Relaxed structures from a DFT study of the reaction Cu(hfac)2* → Cu(CF3C(O)CC(CF3)O)(hfac)* + H* on Al-terminated θ-CuAl2(001) precovered with 3.8 C2H5 per nm²

They can include metastable forms and reference structures, such as a clean host or a free molecule. Learned potentials proposed many of the starting structures, and made any amorphous part.

A slab (Al80C14Cu30H35), relaxed in rev-vdW-DF2 with the first 60 atoms held:
159
Lattice="13.5152 0 0 0 13.5152 0 0 0 25" pbc="T T F"
Al 2.275 0.068 6
Al 5.474 0.428 6
Al 13.447 2.275 6
Al 3.131 2.635 6
Al 7.681 2.771 6
Al 10.88 3.131 6
Al 5.338 4.978 6
Al 8.537 5.338 6
Al 13.087 5.474 6
Al 2.771 5.834 6
Al 10.744 7.681 6
Al 0.428 8.041 6
Al 4.978 8.177 6
Al 8.177 8.537 6
Al 2.635 10.384 6
Al 5.834 10.744 6
Al 10.384 10.88 6
Al 0.068 11.24 6
Al 8.041 13.087 6
Al 11.24 13.447 6
Cu 0 0 7.218
Cu 9.461 1.352 7.218
Cu 5.406 2.703 7.218
Cu 1.352 4.055 7.218
Cu 10.812 5.406 7.218
Cu 6.758 6.758 7.218
Cu 2.703 8.109 7.218
Cu 12.164 9.461 7.218
Cu 8.109 10.812 7.218
Cu 4.055 12.164 7.218
Al 3.987 0.924 8.435
Al 7.186 1.284 8.435
Al 11.736 1.419 8.435
Al 1.419 1.779 8.435
Al 9.393 3.627 8.435
Al 12.591 3.987 8.435
Al 3.627 4.122 8.435
Al 6.826 4.482 8.435
Al 1.284 6.33 8.435
Al 4.482 6.69 8.435
Al 9.033 6.826 8.435
Al 12.232 7.186 8.435
Al 6.69 9.033 8.435
Al 9.889 9.393 8.435
Al 0.924 9.529 8.435
Al 4.122 9.889 8.435
Al 12.096 11.736 8.435
Al 1.779 12.096 8.435
Al 6.33 12.232 8.435
Al 9.529 12.591 8.435
Cu 0 0 9.653
Cu 9.461 1.352 9.653
Cu 5.406 2.703 9.653
Cu 1.352 4.055 9.653
Cu 10.812 5.406 9.653
Cu 6.758 6.758 9.653
Cu 2.703 8.109 9.653
Cu 12.164 9.461 9.653
Cu 8.109 10.812 9.653
Cu 4.055 12.164 9.653
Al 5.555 0.382 10.741
Al 13.416 2.243 10.817
Al 7.697 2.751 10.832
Al 10.896 3.089 10.802
Al 5.319 4.969 10.791
Al 8.523 5.307 10.794
Al 13.103 5.471 10.819
Al 2.79 5.806 10.778
Al 10.675 7.711 10.781
Al 0.426 8.027 10.812
Al 5.007 8.213 10.83
Al 2.61 10.412 10.769
Al 0.044 11.255 10.827
Al 8.107 13.046 10.844
Al 2.261 0.043 10.87
Al 3.137 2.641 10.856
Al 8.089 8.566 10.911
Al 5.85 10.777 10.873
Al 10.387 10.953 10.883
Al 11.259 13.45 10.996
Cu 5.395 2.738 12.128
Cu 1.379 4.053 12.127
Cu 10.823 5.405 12.1
Cu 6.726 6.747 12.116
Cu 2.73 8.082 12.103
Cu 12.171 9.484 12.114
Cu 4.052 12.153 12.114
Cu 9.492 1.309 12.184
Cu 8.046 10.797 12.212
Cu 0.002 13.459 12.202
Al 3.981 0.928 12.993
Al 7.06 1.115 12.959
Al 1.458 1.765 13.037
Al 12.546 3.839 12.983
Al 4.393 6.414 12.974
Al 9.878 9.292 13.04
Al 1.104 9.689 12.961
Al 4.264 9.823 12.999
Al 9.404 3.62 13.096
Al 6.905 4.458 13.072
Al 1.275 6.332 13.093
Al 9.033 6.799 13.072
Al 12.289 7.179 13.05
Al 11.724 1.279 13.472
Al 3.522 3.846 13.547
Al 6.823 8.875 13.521
Al 12.675 11.495 13.518
Al 8.957 12.734 13.487
Al 6.138 12.025 13.55
Al 1.951 12.308 13.55
H 4.921 0.681 15.531
C 11.916 1.341 15.481
H 6.255 6.37 15.528
C 6.844 8.485 15.511
H 9.928 10.42 15.457
C 12.495 11.232 15.505
C 5.821 12.182 15.546
C 2.247 12.526 15.538
C 9.24 12.507 15.458
H 12.936 1.743 15.633
C 3.47 3.657 15.556
H 4.885 7.501 15.624
H 11.712 9.181 15.609
H 13.474 9.267 15.653
H 10.17 13.021 15.732
H 3.125 13.175 15.671
H 10.919 3.269 15.784
H 7.877 8.297 15.849
H 3.172 10.544 15.808
H 4.899 11.627 15.768
H 11.929 0.336 15.927
H 6.636 0.673 15.943
H 1.891 2.171 15.856
H 4.296 2.986 15.855
H 1.31 3.849 15.886
H 3.739 4.657 15.943
C 5.93 7.338 15.947
H 8.234 10.616 15.877
H 11.58 11.709 15.869
H 13.321 11.814 15.941
H 8.434 13.096 15.926
H 6.513 9.415 16.003
C 12.556 9.781 15.988
C 9.22 11.078 15.991
H 1.399 13.096 15.96
C 5.7 0.102 16.065
H 9.866 1.867 16.063
H 6.622 11.664 16.091
C 10.896 2.239 16.186
C 2.15 3.196 16.177
C 2.446 11.212 16.305
H 1.513 10.64 16.392
H 5.907 7.224 17.045
H 5.432 0.136 17.136
H 12.532 9.718 17.09
H 9.491 11.023 17.061
H 11.088 2.318 17.27
H 2.186 3.182 17.28
H 2.82 11.386 17.329
